Relaxed crystal structures

Zr3N4 (C2/m), relaxed in r2SCAN:
{"group": "C2/m", "cell": {"a": 10.497, "b": 3.154, "c": 11.656, "beta": 116.75}, "sites": [["Zr", "2a", 0, 0, 0], ["Zr", "2c", 0, 0, 0.5], ["Zr", "4i", 0.1901, 0, 0.3499], ["Zr", "4i", 0.3438, 0, 0.1581], ["N", "4i", 0.0061, 0, 0.8149], ["N", "4i", 0.1964, 0, 0.6914], ["N", "4i", 0.3363, 0, 0.9566], ["N", "4i", 0.391, 0, 0.555]]}
